Relaxed structures from a DFT study of P on Se's site beside a vacancy of Se across the layer in free-standing monolayer 2H-WSe2

They can include metastable forms and reference structures, such as a clean host or a free molecule. Learned potentials proposed many of the starting structures, and made any amorphous part.

A slab (PSe70W36, charge -1), relaxed in rev-vdW-DF2:
107
Lattice="19.8263 0 0 -9.9132 17.1701 0 0 0 19" pbc="T T F"
Se 3.19 1.905 7.826
Se 6.573 1.904 7.781
Se 9.913 1.905 7.774
Se 13.253 1.904 7.781
Se 16.637 1.905 7.825
Se -1.592 4.672 7.826
Se 1.592 4.671 7.826
Se 4.929 4.754 7.778
Se 8.252 4.762 7.767
Se 11.575 4.762 7.767
Se 14.897 4.754 7.778
Se -3.284 7.602 7.781
Se 0 7.586 7.801
Se 3.284 7.602 7.782
Se 6.598 7.627 7.767
Se 9.913 7.631 7.761
Se 13.228 7.627 7.767
Se -4.954 10.494 7.774
Se -1.649 10.481 7.783
Se 1.649 10.481 7.783
Se 4.954 10.494 7.774
Se 8.259 10.505 7.767
Se 11.567 10.505 7.767
Se -6.623 13.387 7.781
Se -3.313 13.363 7.783
Se 0 13.355 7.782
Se 3.313 13.363 7.783
Se 6.623 13.387 7.781
Se 9.913 13.386 7.778
Se -4.996 16.239 7.801
Se -1.664 16.22 7.783
Se 1.663 16.22 7.783
Se 4.996 16.239 7.8
Se -8.316 16.317 7.825
Se 8.316 16.317 7.826
W 8.25 2.857 9.45
W 11.577 2.857 9.45
W 6.598 5.717 9.447
W 9.913 5.721 9.441
W 13.228 5.717 9.447
W -4.946 8.578 9.45
W 4.947 8.578 9.45
W 8.259 8.586 9.441
W 11.568 8.587 9.441
W -6.61 11.459 9.45
W 6.61 11.459 9.45
W 9.913 11.459 9.447
W 3.271 0.019 9.502
W 6.595 0.003 9.465
W 9.913 0 9.457
W 13.232 0.003 9.465
W 16.556 0.019 9.502
W 4.922 2.859 9.467
W 14.904 2.858 9.467
W -3.284 5.695 9.467
W 0 5.685 9.503
W 3.284 5.695 9.467
W -1.648 8.571 9.465
W 1.648 8.571 9.465
W -3.304 11.447 9.457
W 0 11.444 9.461
W 3.304 11.447 9.457
W -8.276 14.34 9.467
W -4.966 14.319 9.465
W -1.655 14.31 9.461
W 1.655 14.31 9.461
W 4.966 14.319 9.465
W 8.276 14.34 9.467
W 0 0.161 9.551
W -1.513 2.782 9.55
W 1.513 2.781 9.551
Se 6.593 1.914 11.138
Se 9.913 1.912 11.128
Se 13.233 1.914 11.138
Se 4.949 4.765 11.137
Se 8.258 4.769 11.123
Se 11.568 4.769 11.123
Se 14.878 4.765 11.137
Se -3.302 7.615 11.138
Se 3.302 7.615 11.138
Se 6.607 7.629 11.123
Se 9.913 7.631 11.119
Se 13.219 7.629 11.123
Se -4.96 10.491 11.128
Se -1.654 10.489 11.139
Se 1.654 10.489 11.139
Se 4.96 10.491 11.129
Se 8.262 10.495 11.123
Se 11.564 10.495 11.123
Se -6.622 13.365 11.138
Se -3.309 13.355 11.139
Se 0 13.355 11.14
Se 3.309 13.355 11.139
Se 6.622 13.365 11.138
Se 9.913 13.363 11.137
Se -1.655 16.22 11.139
Se 1.655 16.22 11.139
P -0.001 1.908 11.239
Se 3.255 1.93 11.179
Se 16.571 1.93 11.179
Se -1.647 4.716 11.179
Se 1.647 4.716 11.18
Se 0 7.621 11.155
Se -8.305 16.248 11.179
Se -4.965 16.221 11.155
Se 4.965 16.221 11.155
Se 8.305 16.248 11.179
